Relaxed point defects in Li2Be2O3 (P43212)

Each is one defect in a periodic cell, named by the atoms that it adds and removes. Nearby atoms may have rearranged, and its site needn't be the most stable one. Unless it was free, the lattice is the bulk crystal's, which may come from another functional.

One O vacancy (Be32Li32O47, charge +2), relaxed in r2SCAN:
111
Lattice="-10.2856 0 0 0 -10.2856 0 -5.1428 -5.1428 7.9007" pbc="T T T"
O -3.401 -8.555 0.014
O -3.336 -3.532 0.084
Li -6.222 -7.967 0.738
O -5.007 -6.483 0.683
O -4.985 -1.361 0.675
O -10.147 -1.327 0.674
Li -1.477 -8.078 0.825
Li -6.405 -2.77 0.821
Li -1.225 -2.715 0.841
Be -6.327 -10.571 0.905
Be -1.193 -10.582 0.911
Be -6.335 -5.425 0.884
Be -1.506 -5.19 0.911
Li -8.986 -10.143 1.142
Be -8.572 -7.646 1.139
Be -3.774 -7.449 1.088
Be -8.89 -2.276 1.062
Be -3.733 -2.331 1.093
Li -3.823 -10.12 1.158
O -7.661 -6.379 1.233
Li -3.99 -4.94 1.226
Li -8.865 -4.757 1.249
O -2.379 -6.395 1.309
O -2.43 -1.268 1.302
O -7.57 -1.245 1.297
O -11.171 -9.463 1.988
O -6.001 -9.425 1.97
O -11.092 -4.336 1.956
O -6.008 -4.322 1.976
O -9.147 -7.782 2.559
O -3.887 -7.848 2.653
O -9.053 -2.691 2.651
O -3.907 -2.717 2.673
Li -10.48 -11.557 2.815
Li -5.322 -11.623 2.781
Li -5.341 -6.468 2.835
Be -7.98 -11.651 2.871
Be -2.839 -11.668 2.889
Be -8.026 -6.468 2.885
Be -2.85 -6.531 2.913
Li -10.554 -6.362 2.928
Be -10.045 -9.087 3.026
Be -4.862 -9.097 3.037
Li -7.514 -8.951 3.107
Be -4.884 -3.955 3.064
Be -10.005 -3.923 3.066
O -8.92 -10.372 3.247
Li -2.383 -9.044 3.16
Li -2.385 -3.869 3.17
Li -7.489 -3.814 3.16
O -3.819 -10.424 3.269
O -3.819 -5.282 3.263
O -8.94 -5.241 3.264
O -6.914 -6.9 3.917
O -11.999 -12.008 3.956
O -6.859 -12.02 3.954
O -12.03 -6.842 3.994
O -5.276 -8.95 4.625
O -10.404 -8.934 4.608
O -10.424 -3.818 4.627
O -5.288 -3.824 4.64
Li -9.03 -12.652 4.766
Li -3.86 -12.682 4.752
Li -6.542 -10.389 4.836
Be -9.105 -9.999 4.843
Be -3.936 -10.005 4.843
Li -9.008 -7.513 4.826
Li -3.845 -7.52 4.789
Be -9.092 -4.86 4.862
Be -3.95 -4.886 4.857
Be -6.521 -13.15 5.018
Be -11.66 -13.127 5.025
Be -11.651 -7.982 5.031
Be -6.517 -7.982 5.022
Li -11.57 -10.471 5.083
Li -6.457 -5.358 5.094
Li -11.605 -5.335 5.142
O -12.979 -9.055 5.248
O -12.993 -3.909 5.248
O -7.845 -9.054 5.279
O -7.849 -3.88 5.26
O -4.273 -11.152 5.922
O -9.439 -11.138 5.904
O -9.41 -5.986 5.932
O -4.297 -6.005 5.923
O -11.516 -12.743 6.618
O -11.497 -7.597 6.61
O -6.385 -7.594 6.611
Li -10.066 -14.156 6.727
Li -4.944 -14.159 6.74
O -6.346 -12.726 6.661
Be -5.556 -11.415 6.668
Li -4.9 -8.942 6.745
Be -12.571 -14.068 6.812
Be -7.454 -14.086 6.824
Li -10.056 -9.002 6.775
Be -12.558 -8.904 6.828
Be -7.411 -8.894 6.834
Li -13.014 -11.541 7.023
Be -10.557 -11.479 6.973
Be -10.541 -6.346 6.998
Be -5.411 -6.337 6.993
Li -7.963 -11.602 7.064
Li -13.04 -6.431 7.061
Li -7.901 -6.389 7.096
O -11.601 -10.164 7.217
O -11.606 -5.016 7.225
O -6.482 -5.015 7.226
O -6.371 -10.201 7.265
O -13.727 -13.737 7.89
O -13.685 -8.546 7.895

One O vacancy (Be32Li32O47, charge -2), relaxed in r2SCAN:
111
Lattice="-10.2856 0 0 0 -10.2856 0 -5.1428 -5.1428 7.9007" pbc="T T T"
O -8.572 -3.464 0.004
O -3.401 -3.477 0.02
O -4.842 -1.474 0.644
O -10.149 -6.461 0.708
O -4.988 -6.438 0.69
O -10.151 -1.37 0.652
Be -6.841 -10.077 0.75
Li -1.222 -7.904 0.805
Li -6.367 -7.837 0.828
Be -1.157 -5.432 0.829
Li -1.24 -2.866 0.784
Li -6.334 -2.659 0.815
Be -1.207 -10.605 0.912
Be -6.323 -5.374 0.911
Be -8.844 -7.471 0.95
Be -8.886 -2.306 1.05
Li -4.107 -10.082 1.065
Be -3.734 -7.429 1.062
Be -3.688 -2.364 1.102
Li -9.11 -10.153 1.238
Li -8.997 -4.961 1.172
Li -3.768 -4.967 1.15
O -7.571 -6.36 1.283
O -2.413 -6.413 1.293
O -7.584 -1.236 1.298
O -2.345 -1.331 1.369
O -5.919 -9.415 1.938
O -11.11 -9.45 1.954
O -11.132 -4.321 2.001
O -5.996 -4.261 1.977
Li -5.44 -11.45 2.569
O -9.058 -7.835 2.649
O -3.875 -7.827 2.656
O -9.056 -2.713 2.659
O -3.877 -2.723 2.705
Li -10.537 -11.651 2.808
Li -10.484 -6.417 2.767
Li -5.318 -6.441 2.803
Be -7.99 -11.672 2.881
Be -2.858 -11.684 2.912
Be -8.004 -6.538 2.856
Be -2.814 -6.52 2.883
Be -10.003 -9.081 3.048
Be -4.85 -9.068 3.03
Li -7.512 -9.029 3.031
Be -4.87 -3.933 3.047
Li -2.375 -9.041 3.067
Be -10.02 -3.966 3.068
Li -7.515 -3.866 3.12
O -3.792 -10.396 3.24
Li -2.35 -3.881 3.164
O -8.977 -10.439 3.274
O -8.944 -5.266 3.273
O -3.788 -5.274 3.27
O -6.86 -6.88 3.909
O -12.033 -12.013 4.025
O -6.864 -12.014 3.953
O -11.985 -6.832 3.963
O -10.415 -8.952 4.626
O -5.266 -8.924 4.596
O -5.316 -3.864 4.613
Li -8.994 -7.546 4.741
O -10.44 -3.817 4.668
Li -9.033 -12.679 4.785
Li -3.902 -12.665 4.838
Be -3.942 -9.97 4.808
Li -3.878 -7.52 4.8
Be -9.071 -10.028 4.856
Be -9.097 -4.905 4.878
Be -3.95 -4.875 4.851
Be -6.532 -13.149 5.018
Be -11.652 -7.964 5.02
Be -6.533 -8.013 4.994
Be -11.729 -13.159 5.114
Li -11.56 -10.462 5.089
Li -6.514 -5.397 5.101
O -7.849 -9.058 5.228
O -12.971 -9.031 5.231
Li -6.28 -10.587 5.292
Li -11.584 -5.313 5.254
O -13.036 -3.914 5.331
O -7.862 -3.907 5.253
O -9.429 -11.161 5.924
O -4.332 -11.014 5.885
O -9.361 -6.081 5.887
O -4.318 -5.997 5.918
O -6.352 -12.771 6.605
O -11.535 -7.58 6.603
O -6.408 -7.568 6.562
Li -5.027 -14.294 6.651
O -11.595 -12.663 6.662
Li -10.183 -14.066 6.771
Be -7.462 -14.067 6.84
Li -4.939 -9.181 6.766
Be -12.564 -8.851 6.835
Li -10.07 -8.913 6.776
Be -7.45 -8.901 6.825
Be -13.055 -13.641 7.008
Be -4.897 -12.023 7.008
Be -10.554 -11.447 7.007
Li -13.012 -11.341 6.971
Be -5.43 -6.388 6.984
Li -12.99 -6.243 7.049
Li -7.798 -11.508 7.058
Li -7.96 -6.461 7.132
Be -10.484 -6.343 7.067
O -11.566 -10.101 7.227
O -11.413 -5.09 7.186
O -6.523 -5.051 7.237
O -6.538 -10.06 7.266
O -8.59 -13.707 7.894

One O vacancy (Be32Li32O47, charge -4), loosely relaxed in r2SCAN:
111
Lattice="-10.2856 0 0 0 -10.2856 0 -5.1428 -5.1428 7.9007" pbc="T T T"
O -8.572 -3.467 0.009
O -3.389 -3.483 0.029
Li -6.436 -7.8 0.626
O -4.865 -1.492 0.617
O -4.967 -6.419 0.696
O -10.198 -1.438 0.66
Be -6.947 -10.04 0.757
Li -1.049 -7.949 0.802
O -10.102 -6.41 0.753
Be -1.118 -5.442 0.838
Li -1.258 -2.871 0.794
Li -6.385 -2.615 0.76
Be -1.228 -10.622 0.896
Be -6.291 -5.295 0.923
Li -4.244 -10.057 0.99
Be -8.873 -2.291 1.038
Be -3.734 -7.452 1.051
Be -8.702 -7.277 1.098
Li -3.747 -4.984 1.148
Be -3.706 -2.36 1.094
Li -9.211 -10.21 1.202
Li -8.958 -4.911 1.192
O -2.384 -6.457 1.278
O -7.585 -1.251 1.337
O -2.382 -1.323 1.344
O -7.493 -6.184 1.462
O -5.976 -4.133 1.93
O -11.11 -9.485 1.985
O -5.923 -9.433 1.956
O -11.124 -4.323 2.021
Li -5.478 -11.469 2.541
O -3.877 -7.867 2.651
O -9.075 -7.75 2.744
O -9.054 -2.7 2.664
O -3.861 -2.723 2.681
Li -10.525 -11.624 2.792
Li -5.351 -6.517 2.751
Li -10.479 -6.372 2.795
Be -7.991 -11.657 2.894
Be -2.857 -11.701 2.901
Li -7.548 -8.964 2.877
Be -2.83 -6.539 2.859
Be -4.854 -9.125 3.047
Be -7.971 -6.46 2.961
Be -4.864 -3.915 3.011
Be -9.992 -9.065 3.064
Li -2.387 -9.091 3.06
Be -10.006 -3.943 3.095
Li -2.374 -3.906 3.126
Li -7.492 -3.827 3.112
O -3.854 -5.308 3.158
O -8.963 -10.409 3.287
O -3.802 -10.432 3.261
O -8.935 -5.231 3.32
O -12.003 -6.855 3.943
O -11.991 -11.994 3.96
O -6.873 -12.005 3.977
O -6.833 -6.879 3.963
O -10.416 -8.955 4.647
O -5.262 -8.988 4.63
O -5.316 -3.853 4.577
O -10.377 -3.803 4.675
Li -9.034 -12.65 4.845
Be -3.925 -10.049 4.834
Li -3.886 -7.587 4.761
Li -9.009 -7.539 4.754
Be -3.918 -4.891 4.776
Li -3.851 -12.791 4.899
Be -9.022 -9.991 4.867
Be -9.095 -4.871 4.898
Be -6.53 -13.147 5.028
Be -11.666 -7.97 5.021
Be -6.523 -8.038 5.016
O -12.93 -3.991 5
Be -11.727 -13.181 5.088
Li -11.554 -10.519 5.119
Li -6.438 -5.421 5.089
O -12.97 -9.067 5.235
O -7.842 -9.012 5.246
Li -11.558 -5.284 5.211
Li -6.239 -10.657 5.35
O -7.841 -3.906 5.257
O -4.425 -6.08 5.75
O -4.255 -11.135 5.911
O -9.389 -6.068 5.887
O -9.29 -11.076 5.97
Li -5.169 -14.396 6.542
O -11.393 -12.543 6.507
O -6.365 -12.785 6.619
O -6.403 -7.606 6.589
O -11.567 -7.546 6.582
Li -10.227 -14.014 6.726
Be -7.478 -14.073 6.846
Li -4.923 -9.197 6.785
Li -10.071 -8.876 6.783
Be -7.438 -8.913 6.838
Be -12.57 -8.843 6.838
Li -12.902 -11.548 6.948
Li -13.162 -5.84 6.918
Be -10.459 -11.398 6.986
Be -5.426 -6.41 6.968
Be -4.777 -12.171 7.096
Li -7.744 -11.527 7.104
Li -7.98 -6.478 7.126
Be -10.538 -6.309 7.065
O -11.551 -10.072 7.238
O -6.59 -5.1 7.226
O -11.418 -5.028 7.216
O -6.52 -10.072 7.277
Be -13.629 -13.834 7.664
O -8.632 -13.715 7.868

One O vacancy (Be32Li32O47, charge -3, atomic moments summing to 0.6 μB), loosely relaxed in r2SCAN:
111
Lattice="-10.2856 0 0 0 -10.2856 0 -5.1428 -5.1428 7.9007" pbc="T T T"
O -8.575 -3.459 0.007
O -3.394 -3.477 0.021
O -4.851 -1.478 0.626
O -10.168 -1.393 0.644
Li -6.405 -7.81 0.704
O -10.116 -6.441 0.723
O -4.968 -6.419 0.701
Be -6.888 -10.051 0.765
Li -1.149 -7.922 0.803
Be -1.129 -5.438 0.829
Li -1.246 -2.866 0.792
Li -6.361 -2.634 0.787
Be -1.218 -10.616 0.898
Be -6.299 -5.328 0.915
Li -4.185 -10.06 1.023
Be -8.882 -2.291 1.046
Be -8.795 -7.382 1.075
Be -3.73 -7.439 1.057
Be -3.695 -2.362 1.098
Li -9.172 -10.149 1.203
Li -3.742 -4.974 1.153
Li -8.967 -4.937 1.176
O -2.385 -6.44 1.285
O -7.588 -1.23 1.312
O -7.525 -6.279 1.364
O -2.36 -1.327 1.358
O -5.922 -9.415 1.947
O -11.105 -9.465 1.96
O -11.123 -4.328 2.01
O -6.002 -4.189 1.957
Li -5.445 -11.473 2.564
O -3.873 -7.856 2.653
O -9.07 -7.786 2.709
O -9.062 -2.693 2.659
O -3.874 -2.723 2.69
Li -10.532 -11.626 2.806
Li -5.326 -6.49 2.767
Li -10.486 -6.374 2.793
Be -7.992 -11.656 2.884
Be -2.853 -11.697 2.907
Be -7.976 -6.488 2.906
Be -2.821 -6.536 2.869
Be -4.851 -9.103 3.043
Li -7.52 -8.988 2.983
Be -4.87 -3.929 3.023
Be -10 -9.076 3.06
Li -2.379 -9.075 3.065
Be -10.011 -3.948 3.082
Li -7.508 -3.827 3.117
O -3.799 -10.42 3.248
O -3.828 -5.299 3.197
Li -2.362 -3.891 3.168
O -8.965 -10.415 3.278
O -8.923 -5.239 3.293
O -6.838 -6.882 3.929
O -12.006 -11.994 3.99
O -6.869 -12.002 3.963
O -11.996 -6.838 3.956
O -5.262 -8.968 4.621
O -10.418 -8.947 4.638
O -5.322 -3.856 4.588
Li -9.004 -7.536 4.748
O -10.399 -3.81 4.666
Li -9.044 -12.658 4.822
Be -3.926 -10.026 4.825
Li -3.884 -7.561 4.772
Be -3.921 -4.886 4.801
Li -3.857 -12.738 4.857
Be -9.041 -10 4.861
Be -9.102 -4.878 4.887
Be -6.535 -13.144 5.016
Be -11.666 -7.964 5.023
Be -6.524 -8.027 5.006
Be -11.74 -13.169 5.119
Li -11.558 -10.498 5.121
Li -6.476 -5.41 5.075
O -12.973 -3.956 5.114
O -12.974 -9.052 5.235
O -7.841 -9.026 5.228
Li -11.583 -5.279 5.234
Li -6.26 -10.62 5.32
O -7.852 -3.901 5.256
O -4.38 -6.045 5.819
O -4.275 -11.1 5.906
O -9.379 -6.07 5.887
O -9.33 -11.1 5.951
Li -5.149 -14.363 6.542
O -6.351 -12.784 6.612
O -11.443 -12.575 6.569
O -11.564 -7.552 6.595
O -6.404 -7.592 6.576
Li -10.221 -14.026 6.744
Be -7.479 -14.073 6.841
Li -4.925 -9.193 6.775
Be -12.569 -8.85 6.838
Li -10.073 -8.889 6.782
Be -7.443 -8.907 6.829
Be -4.84 -12.12 7.049
Li -12.929 -11.488 6.982
Be -10.48 -11.412 6.994
Be -5.433 -6.404 6.967
Li -13.061 -6.113 7.002
Li -7.764 -11.518 7.083
Li -7.974 -6.472 7.127
Be -10.517 -6.315 7.064
O -11.557 -10.079 7.235
O -6.565 -5.08 7.226
O -11.431 -5.048 7.204
O -6.525 -10.067 7.267
Be -13.481 -13.843 7.457
O -8.614 -13.708 7.879

One O vacancy (Be32Li32O47, charge -1, atomic moments summing to 0.5 μB), loosely relaxed in r2SCAN:
111
Lattice="-10.2856 0 0 0 -10.2856 0 -5.1428 -5.1428 7.9007" pbc="T T T"
O -8.574 -3.441 0.01
O -5.001 -1.334 0.648
O -10.124 -6.505 0.698
O -5.022 -6.498 0.673
O -10.145 -1.331 0.67
Li -6.467 -7.968 0.801
Li -6.394 -2.754 0.808
Li -1.248 -2.771 0.83
Be -1.189 -10.557 0.909
Be -6.35 -10.535 0.881
Li -1.205 -7.918 0.861
Be -6.347 -5.435 0.908
Be -1.176 -5.429 0.91
Li -8.944 -10.111 1.107
Li -3.869 -10.089 1.148
Be -3.764 -7.458 1.057
Li -3.859 -4.966 1.146
Be -8.892 -2.294 1.062
Be -3.759 -2.302 1.057
Be -8.865 -7.547 1.182
Li -8.967 -4.983 1.16
O -7.579 -6.401 1.333
O -2.431 -6.396 1.284
O -7.564 -1.248 1.289
O -2.437 -1.247 1.281
O -11.161 -9.456 2.016
O -5.913 -9.472 1.966
O -11.123 -4.304 1.992
O -5.996 -4.281 1.954
O -3.885 -7.862 2.645
O -9.044 -2.667 2.649
O -3.902 -2.709 2.634
Li -5.326 -11.574 2.797
Li -10.466 -11.541 2.8
O -9.135 -7.726 2.837
Li -5.351 -6.479 2.783
Li -10.481 -6.379 2.83
Be -2.84 -11.683 2.881
Be -7.981 -11.645 2.875
Be -8 -6.495 2.926
Be -2.846 -6.536 2.868
Be -4.845 -9.104 3.044
Li -7.558 -8.99 2.966
Be -4.864 -3.954 3.032
Be -9.98 -3.922 3.045
Be -10.011 -9.07 3.062
Li -2.372 -9.03 3.138
Li -2.397 -3.905 3.096
Li -7.501 -3.84 3.109
O -3.84 -5.302 3.227
O -8.939 -10.398 3.279
O -3.787 -10.426 3.284
O -8.913 -5.208 3.257
O -11.974 -12.002 3.924
O -6.855 -12.002 3.947
O -12.007 -6.87 3.947
O -6.851 -6.837 3.97
O -5.279 -8.937 4.611
O -10.344 -3.777 4.635
O -5.25 -3.802 4.617
O -10.44 -8.988 4.667
Li -8.978 -12.65 4.784
Li -9.041 -7.546 4.797
Li -3.882 -7.522 4.756
Be -3.922 -4.874 4.832
Be -9.058 -4.843 4.848
Li -3.842 -12.706 4.928
Be -9.091 -10.012 4.863
Be -3.955 -9.995 4.851
Be -11.632 -13.151 4.969
Be -6.498 -13.128 5.018
Be -11.674 -7.994 5.027
Be -6.534 -7.987 5.014
Li -11.616 -10.501 5.111
Li -6.427 -10.475 5.099
Li -11.517 -5.343 5.064
Li -6.393 -5.33 5.095
O -12.865 -3.996 5.055
O -13 -9.034 5.25
O -7.803 -3.907 5.245
O -7.845 -9.05 5.261
O -9.419 -11.146 5.94
O -4.322 -11.062 5.93
O -9.44 -5.987 5.901
O -4.308 -6.025 5.878
O -11.539 -12.727 6.562
O -6.386 -12.714 6.605
O -11.532 -7.581 6.611
O -6.384 -7.588 6.614
Li -10.12 -14.116 6.734
Be -12.679 -14.015 6.711
Li -10.102 -9.009 6.749
Li -4.94 -9.017 6.746
Li -4.962 -14.094 6.783
Be -7.432 -14.042 6.832
Be -12.595 -8.913 6.837
Be -7.44 -8.909 6.839
Be -10.572 -11.496 6.987
Be -5.386 -11.5 7.014
Li -13.055 -6.355 7.031
Be -10.563 -6.328 6.984
Be -5.409 -6.339 6.984
Li -13.106 -11.616 7.095
Li -7.892 -11.544 7.087
Li -7.907 -6.397 7.065
O -11.635 -10.171 7.222
O -6.47 -10.15 7.246
O -11.64 -4.99 7.197
O -6.467 -5.008 7.224
O -8.578 -13.723 7.884
O -8.577 -8.583 7.898

One O vacancy (Be64Li64O95), relaxed in r2SCAN:
223
Lattice="0 10.2856 -7.9007 10.2856 0 -7.9007 -10.2856 0 -7.9007" pbc="T T T"
Li -0.2 8.987 -20.903
Be 2.297 8.915 -20.825
O -3.817 10.153 -20.431
O 1.327 10.169 -20.442
O 3.424 8.575 -19.755
O -1.722 8.567 -19.748
O -0.133 6.474 -19.076
Be 1.19 5.419 -18.855
Li 1.264 7.909 -18.93
Be -1.378 7.436 -18.681
Li -1.274 4.928 -18.577
Li -1.307 10.093 -18.603
Li 3.835 10.097 -18.607
O 2.436 6.387 -18.459
O -2.699 6.374 -18.447
O 0.841 4.285 -17.799
O -4.284 9.425 -17.777
O 0.85 9.436 -17.786
O 5.999 9.433 -17.776
O -1.237 7.838 -17.093
O 3.901 7.852 -17.102
Li 0.205 6.432 -16.949
Be -2.295 6.52 -16.866
Be 2.845 6.529 -16.874
Be -0.228 3.936 -16.659
Be -5.414 9.092 -16.71
Be -0.272 9.093 -16.711
Be 4.869 9.097 -16.71
Li -2.755 3.868 -16.627
Li 2.357 3.894 -16.638
Li -7.91 9.02 -16.626
Li -2.764 9.015 -16.626
Li 2.374 9.022 -16.631
Li 7.517 9.018 -16.624
O -1.313 5.262 -16.465
O 3.809 5.281 -16.483
O -3.422 6.851 -15.797
O 1.721 6.875 -15.806
O 6.851 6.856 -15.803
O -5.01 8.954 -15.123
O 0.132 8.962 -15.124
O 5.271 8.956 -15.123
Li -1.284 2.363 -14.971
Li -6.413 7.523 -14.979
Li -1.261 7.526 -14.98
Li 3.869 7.523 -14.978
Be -1.211 4.881 -14.899
Be 3.932 4.876 -14.899
Be -6.337 10.016 -14.898
Be -1.194 10.016 -14.896
Be 3.948 10.016 -14.896
Be 9.084 10.007 -14.894
Be 1.33 2.868 -14.793
Be -3.77 2.838 -14.733
Li 1.281 5.356 -14.67
Be -8.91 7.989 -14.734
Be -3.762 7.986 -14.731
Be 1.38 7.996 -14.733
Be 6.517 7.983 -14.733
Li 1.301 0.193 -14.647
Li -3.846 5.335 -14.649
Li 6.433 5.336 -14.65
O -2.429 3.898 -14.502
O 2.661 3.919 -14.528
O -7.584 9.046 -14.509
O -2.439 9.045 -14.507
O 7.84 9.037 -14.506
O 2.701 9.051 -14.503
O -0.88 0.842 -13.817
O -6 6 -13.829
O -0.847 5.991 -13.831
O 4.278 5.997 -13.825
O 1.196 2.463 -13.19
O -3.902 2.441 -13.147
O -9.049 7.589 -13.147
O -3.902 7.583 -13.146
O 1.239 7.584 -13.148
O 6.378 7.578 -13.146
Li -5.34 3.839 -13.003
Li 4.944 3.837 -13.008
Li -0.215 3.855 -12.958
Li -5.339 8.984 -13.005
Li -0.195 8.987 -13.001
Li 4.946 8.98 -13.002
Be -2.847 3.764 -12.914
Be 2.27 3.771 -12.944
Be 7.438 3.764 -12.92
Be -2.844 8.91 -12.921
Be 2.298 8.91 -12.918
Be 7.437 8.903 -12.92
Be -4.874 1.194 -12.758
Be 0.253 1.203 -12.77
Be -10.017 6.34 -12.76
Be -4.873 6.338 -12.759
Be 0.276 6.336 -12.756
Be 5.41 6.332 -12.755
Li -2.387 1.263 -12.668
Li 2.752 1.288 -12.694
Li -7.524 6.416 -12.679
Li -2.379 6.412 -12.672
Li 2.761 6.41 -12.675
Li 7.907 6.403 -12.67
O -8.955 5.017 -12.539
O -3.815 5.012 -12.533
O 1.322 5.017 -12.525
O 6.468 5.008 -12.528
O -3.814 10.155 -12.53
O 1.327 10.155 -12.529
O -6.859 3.43 -11.854
O 3.406 3.418 -11.874
O 8.568 3.428 -11.851
O -1.717 8.574 -11.851
O -1.73 3.437 -11.835
O 3.426 8.57 -11.85
O -5.278 1.331 -11.172
O -0.137 1.339 -11.179
O 5.007 1.335 -11.173
O -5.278 6.476 -11.175
O -0.137 6.477 -11.173
O 5.01 6.471 -11.169
Be 1.188 0.28 -10.954
Li -3.88 2.766 -11.023
Li 1.266 2.772 -11.028
Li 6.412 2.766 -11.03
Li -3.879 7.912 -11.028
Li 1.267 7.912 -11.026
Li 6.413 7.904 -11.027
Be -3.953 0.27 -10.944
Be 6.334 0.275 -10.945
Be -3.955 5.416 -10.945
Be 1.189 5.418 -10.94
Be 6.338 5.409 -10.942
Be -6.526 2.302 -10.783
Be -1.385 2.302 -10.777
Be 3.756 2.3 -10.793
Be -6.524 7.447 -10.786
Be -1.383 7.446 -10.781
Be 3.763 7.441 -10.781
Li 3.831 4.944 -10.708
Li -6.45 4.951 -10.7
Li -1.311 4.956 -10.687
Li -1.304 10.097 -10.696
Li 3.836 10.092 -10.7
O -7.849 1.242 -10.558
O -2.707 1.241 -10.555
O 2.435 1.245 -10.559
O 7.581 1.245 -10.551
O -2.709 6.387 -10.555
O 2.436 6.385 -10.554
O -4.292 4.288 -9.874
O 0.852 4.288 -9.874
O 6 4.282 -9.874
O 0.854 9.429 -9.875
O -6.393 2.708 -9.2
O -1.244 2.702 -9.193
O 3.895 2.709 -9.206
O 9.048 2.71 -9.183
O -1.247 7.847 -9.196
O 3.901 7.845 -9.195
Li 0.191 1.303 -9.053
Li 5.335 1.308 -9.056
Li -4.953 6.448 -9.055
Li 5.337 6.444 -9.053
Li -10.092 1.323 -9.03
Li -4.954 1.309 -9.05
Be -7.439 1.376 -8.976
Be -2.304 1.378 -8.968
Be 2.839 1.383 -8.973
Be 7.988 1.38 -8.967
Li 0.19 6.45 -9.049
Be -2.305 6.522 -8.969
Be 2.843 6.522 -8.969
Be -5.425 3.952 -8.806
Be -0.277 3.951 -8.804
Be 4.869 3.951 -8.81
Be -0.275 9.095 -8.806
Li -2.77 3.874 -8.723
Li 2.374 3.877 -8.724
O -6.469 0.13 -8.586
O -1.335 0.13 -8.582
O 3.809 0.137 -8.583
O 8.953 0.132 -8.579
O -1.335 5.275 -8.581
O 3.813 5.274 -8.58
O -8.554 1.695 -7.891
O -3.432 1.716 -7.902
O 1.712 1.719 -7.902
O 6.857 1.715 -7.898
O 1.714 6.858 -7.9
O -5.031 3.808 -7.216
O 0.125 3.813 -7.219
O 5.274 3.81 -7.222
O 0.127 8.956 -7.22
Li -6.45 2.378 -7.082
Li -1.276 2.38 -7.075
Li 3.868 2.378 -7.079
Li -1.272 7.519 -7.077
Be -1.199 4.872 -6.994
Be 3.947 4.871 -6.995
Be -3.776 2.842 -6.832
Be 1.374 2.846 -6.832
Li -3.841 0.195 -6.749
Li 1.301 0.2 -6.748
Li 6.445 0.191 -6.749
Li 1.299 5.337 -6.75
O -2.45 3.906 -6.608
O 2.701 3.903 -6.608
O -6.003 0.859 -5.928
O -0.859 0.859 -5.925
O 4.285 0.86 -5.927
O -0.859 6.001 -5.927
O -3.904 2.439 -5.247
O 1.238 2.441 -5.247
Li -0.196 3.843 -5.1
Be 2.297 3.767 -5.022
Be -4.875 1.195 -4.858
Be 0.269 1.194 -4.855
Li -2.378 1.273 -4.77
Li 2.762 1.268 -4.773
O -0.135 1.334 -3.269
Li 1.264 2.764 -3.13
Be 1.187 0.275 -3.04
Be -1.377 2.305 -2.876
